Relaxed surfaces of Hf2MoPd (Fm-3m)

Miller indices refer to the conventional cell with roughly a = 6.6 Å. A slab's termination, or an adsorbate's site, needn't be the most stable one. Unless it was free, the lattice is the bulk crystal's, which may come from another functional.

A (110) slab (8 Hf, 4 Mo and 4 Pd atoms), relaxed in r2SCAN:
16
Lattice="4.6554 0 0 0 6.5837 0 0 0 21.9831" pbc="T T F"
Mo 0 0 7.584
Hf 2.328 1.633 7.563
Pd 0 3.292 7.59
Hf 2.328 4.95 7.563
Hf 0 1.635 9.797
Mo 2.328 3.292 9.787
Hf 0 4.949 9.797
Pd 2.328 0 9.851
Pd 0 3.292 12.132
Mo 0 0 12.196
Hf 2.328 1.657 12.186
Hf 2.328 4.927 12.186
Pd 2.328 0 14.393
Hf 0 1.658 14.42
Mo 2.328 3.292 14.399
Hf 0 4.925 14.42

A (110) slab with H added as an adsorbate (1 H, 16 Hf, 8 Mo and 8 Pd atoms), relaxed in r2SCAN with the first 16 atoms held:
33
Lattice="4.6554 6.5837 0 -4.6554 6.5837 0 0 0 21.9831" pbc="T T F"
Mo 0 0 6.334
Pd 0 3.292 6.34
Hf -2.328 4.95 6.313
Hf 2.328 4.95 6.313
Mo 0 6.584 6.334
Hf -2.328 8.217 6.313
Hf 2.328 8.217 6.313
Pd 0 9.876 6.34
Hf 0 1.635 8.547
Mo -2.328 3.292 8.537
Mo 2.328 3.292 8.537
Hf 0 4.949 8.547
Hf 0 8.219 8.547
Hf 0 11.532 8.547
Pd -2.328 6.584 8.601
Pd 2.328 6.584 8.601
Pd 0.004 3.292 10.891
Hf -2.32 4.932 10.931
Hf 2.335 4.926 10.937
Mo -4.652 6.581 10.941
Mo 0.004 6.586 10.941
Hf -2.321 8.242 10.937
Hf 2.336 8.235 10.931
Pd 0.008 9.876 10.893
Mo -2.328 3.292 13.124
Pd -2.334 6.589 13.137
Pd 2.321 6.578 13.137
Hf 0.006 1.678 13.198
Hf 0.006 4.906 13.198
Hf -0.001 8.223 13.174
Mo -2.283 9.876 13.162
Hf -0.001 11.528 13.174
H -0.849 3.292 14.315

A (110) slab with H added as an adsorbate (1 H, 16 Hf, 8 Mo and 8 Pd atoms), relaxed in r2SCAN with the first 16 atoms held:
33
Lattice="4.6554 6.5837 0 -4.6554 6.5837 0 0 0 21.9831" pbc="T T F"
Mo 0 0 6.334
Pd 0 3.292 6.34
Hf -2.328 4.95 6.313
Hf 2.328 4.95 6.313
Mo 0 6.584 6.334
Hf -2.328 8.217 6.313
Hf 2.328 8.217 6.313
Pd 0 9.876 6.34
Hf 0 1.635 8.547
Mo -2.328 3.292 8.537
Mo 2.328 3.292 8.537
Hf 0 4.949 8.547
Hf 0 8.219 8.547
Hf 0 11.532 8.547
Pd -2.328 6.584 8.601
Pd 2.328 6.584 8.601
Pd 0 3.292 10.887
Hf -2.327 4.927 10.938
Hf 2.327 4.927 10.938
Mo 0 6.598 10.931
Hf -2.328 8.241 10.938
Hf 2.328 8.241 10.938
Pd 0 9.876 10.896
Mo 0 13.153 10.931
Pd -2.328 6.584 13.14
Pd 2.328 6.584 13.14
Hf 0 1.646 13.167
Hf 0 4.937 13.167
Hf 0 8.246 13.177
Mo -2.319 9.876 13.163
Mo 2.319 9.876 13.163
Hf 0 11.505 13.177
H 0 3.292 14.388

A (110) slab with S added as an adsorbate (16 Hf, 8 Mo, 8 Pd and 1 S atoms), relaxed in r2SCAN with the first 16 atoms held:
33
Lattice="4.6554 6.5837 0 -4.6554 6.5837 0 0 0 21.9831" pbc="T T F"
Mo 0 0 6.334
Pd 0 3.292 6.34
Hf -2.328 4.95 6.313
Hf 2.328 4.95 6.313
Mo 0 6.584 6.334
Hf -2.328 8.217 6.313
Hf 2.328 8.217 6.313
Pd 0 9.876 6.34
Hf 0 1.635 8.547
Mo -2.328 3.292 8.537
Mo 2.328 3.292 8.537
Hf 0 4.949 8.547
Hf 0 8.219 8.547
Hf 0 11.532 8.547
Pd -2.328 6.584 8.601
Pd 2.328 6.584 8.601
Pd 0.005 3.292 10.914
Hf -2.329 4.923 10.931
Hf 2.322 4.931 10.937
Mo -0.002 6.618 10.916
Hf -2.333 8.237 10.937
Hf 2.327 8.244 10.931
Pd -0.001 9.876 10.91
Mo -0.002 13.133 10.916
Pd -2.327 6.583 13.118
Pd 2.328 6.584 13.118
Hf -0.013 1.59 13.215
Mo 2.328 3.292 13.17
Hf -0.013 4.994 13.215
Hf 0.003 8.258 13.18
Mo 2.327 9.876 13.168
Hf 0.003 11.493 13.18
S 0.304 3.292 14.97
